Relaxed surfaces of TlBiPb2Se4 (R-3m)

Miller indices refer to the conventional cell with roughly a = 4.2 Å, c = 43.8 Å. A slab's termination, or an adsorbate's site, needn't be the most stable one. Unless it was free, the lattice is the bulk crystal's, which may come from another functional.

A (0001) slab (2 Bi, 4 Pb, 8 Se and 2 Tl atoms), relaxed in r2SCAN+rVV10:
16
Lattice="4.2793 0 0 0 7.412 0 0 0 29.3955" pbc="T T F"
Tl 0 7.366 7.553
Se 2.14 1.241 9.316
Se 0 4.932 9.341
Pb 0 2.505 10.889
Pb 2.14 6.144 10.887
Se 2.14 3.701 13.047
Se 0 0.001 13.066
Bi 2.14 1.235 14.698
Bi 0 4.941 14.698
Se 0 2.469 16.329
Se 2.14 6.181 16.349
Pb 2.14 3.738 18.509
Pb 0 7.378 18.507
Se 2.14 1.23 20.079
Se 0 4.951 20.054
Tl 0 2.517 21.842

A (0001) slab (1 Bi, 2 Pb, 4 Se and 1 Tl atoms), relaxed in r2SCAN+rVV10 with the first 2 atoms held:
8
Lattice="4.2793 0 0 -2.1396 3.706 0 0 0 27.2803" pbc="T T F"
Se 0 0 13.058
Bi 2.14 1.235 14.698
Tl 0 0 7.672
Se 2.14 1.235 9.423
Pb 0 2.471 11.217
Se 0 2.471 16.209
Pb 0 0 18.723
Se 2.14 1.235 20.124

A (01-18) slab (4 Bi, 8 Pb, 16 Se and 4 Tl atoms), relaxed in r2SCAN+rVV10:
32
Lattice="4.2793 0 0 0 17.9091 0 0 0 24.006" pbc="T T F"
Tl 2.14 7.644 7.291
Se 0 0.797 7.417
Pb 2.14 3.455 7.351
Se 0 5.35 7.381
Pb 2.14 12.129 7.523
Se 0 10.192 7.566
Se 0 14.605 7.575
Bi 2.14 16.837 7.592
Se 2.14 3.162 10.178
Bi 0 14.522 10.286
Se 2.14 16.644 10.317
Se 2.14 7.979 10.449
Pb 0 9.903 10.382
Se 2.14 12.514 10.416
Pb 0 1.257 10.45
Tl 0 5.561 10.489
Tl 2.14 3.671 13.517
Se 0 1.254 13.557
Pb 2.14 7.976 13.556
Se 0 14.628 13.59
Pb 2.14 17.239 13.624
Se 0 10.498 13.689
Bi 2.14 12.62 13.72
Se 0 6.07 13.828
Bi 0 10.305 16.414
Se 2.14 12.537 16.431
Se 2.14 16.949 16.44
Pb 0 15.013 16.483
Se 2.14 3.883 16.625
Se 2.14 8.436 16.589
Tl 0 1.589 16.715
Pb 0 5.778 16.655

A (0 1 -1 11) slab (8 Bi, 16 Pb, 32 Se and 8 Tl atoms), relaxed in r2SCAN+rVV10:
64
Lattice="8.5586 0 0 2.1396 20.1921 0 0 0 25.4249" pbc="T T F"
Tl 8.564 0.237 7.452
Se 2.121 2.43 7.858
Se 6.437 2.426 7.86
Pb 4.284 4.371 8.082
Pb 8.555 4.373 8.064
Se 2.164 6.827 8.48
Se 6.392 6.82 8.483
Bi 4.271 9.05 8.821
Bi 8.568 9.073 8.809
Se 2.13 10.92 8.906
Se 6.429 10.932 8.921
Pb 4.27 13.509 9.432
Pb 8.569 13.508 9.435
Se 2.143 15.393 9.468
Se 6.416 15.371 9.476
Tl 4.304 17.623 9.925
Tl 8.535 17.619 9.924
Se 6.419 20.088 10.426
Se 2.139 20.094 10.465
Pb 2.169 1.803 10.631
Pb 6.389 1.8 10.633
Se 4.279 4.351 10.988
Se 8.558 4.37 10.984
Bi 2.134 6.353 11.146
Bi 6.424 6.357 11.15
Se 4.277 8.469 11.486
Se 8.56 8.459 11.473
Pb 6.42 10.917 12.015
Pb 2.139 10.898 12.103
Se 4.282 12.852 12.271
Se 8.556 12.857 12.276
Tl 2.141 15.208 12.702
Tl 6.417 15.2 12.723
Se 8.561 17.551 13.149
Se 4.277 17.557 13.153
Pb 6.419 19.511 13.322
Pb 2.139 19.491 13.409
Se 2.142 1.747 13.939
Se 6.417 1.757 13.952
Bi 4.285 3.863 14.279
Bi 8.553 3.859 14.275
Se 6.419 5.846 14.44
Se 2.14 5.865 14.437
Pb 4.25 8.413 14.794
Pb 8.589 8.416 14.792
Se 2.14 10.321 14.999
Se 6.42 10.315 14.96
Tl 4.255 12.785 15.5
Tl 8.582 12.789 15.501
Se 2.142 15.038 15.948
Se 6.416 15.016 15.957
Pb 4.289 16.9 15.993
Pb 8.548 16.9 15.989
Se 2.13 19.477 16.504
Se 6.428 19.488 16.519
Bi 6.41 1.143 16.616
Bi 2.148 1.166 16.604
Se 4.255 3.389 16.945
Se 8.585 3.396 16.942
Pb 2.135 5.845 17.343
Pb 6.422 5.843 17.361
Se 4.298 7.786 17.567
Se 8.54 7.79 17.565
Tl 6.413 9.98 17.973

A (01-15) slab (6 Bi, 12 Pb, 24 Se and 6 Tl atoms), relaxed in r2SCAN+rVV10:
48
Lattice="8.5586 0 0 2.1396 16.1623 0 0 0 24.734" pbc="T T F"
Bi 6.388 4.394 7.594
Se 4.308 2.755 7.826
Se 8.513 2.756 7.832
Pb 2.116 0.13 8.22
Pb 6.437 0.27 8.307
Se 2.153 14.503 8.579
Se 6.397 14.47 8.658
Tl 8.558 11.921 8.931
Tl 4.261 11.938 8.962
Se 6.417 9.612 9.253
Se 2.132 9.65 9.266
Pb 8.575 7.843 9.842
Pb 4.255 7.858 9.837
Se 6.408 5.202 10.165
Se 2.133 5.157 10.25
Bi 4.17 3.229 10.624
Bi 8.658 3.23 10.579
Se 2.129 1.169 10.958
Se 6.419 1.133 11.067
Pb 6.437 14.817 11.468
Pb 2.119 14.868 11.557
Se 4.278 12.914 12.004
Se 8.555 12.911 11.983
Tl 2.14 10.497 12.367
Tl 6.419 10.497 12.367
Se 8.56 8.081 12.73
Se 4.282 8.084 12.751
Pb 2.161 6.126 13.177
Pb 6.401 6.177 13.266
Se 4.279 3.699 13.667
Se 8.57 3.663 13.776
Bi 6.529 1.603 14.11
Bi 2.04 1.603 14.155
Se 2.146 15.838 14.484
Se 6.43 15.792 14.569
Pb 8.583 13.137 14.898
Pb 4.263 13.152 14.892
Se 2.148 11.344 15.468
Se 6.421 11.383 15.481
Tl 4.28 9.073 15.803
Tl 8.577 9.057 15.772
Se 6.441 6.525 16.076
Se 2.127 6.492 16.155
Pb 4.261 4.562 16.427
Pb 8.582 4.702 16.514
Se 2.186 2.076 16.902
Se 6.391 2.077 16.908
Bi 4.31 0.438 17.14
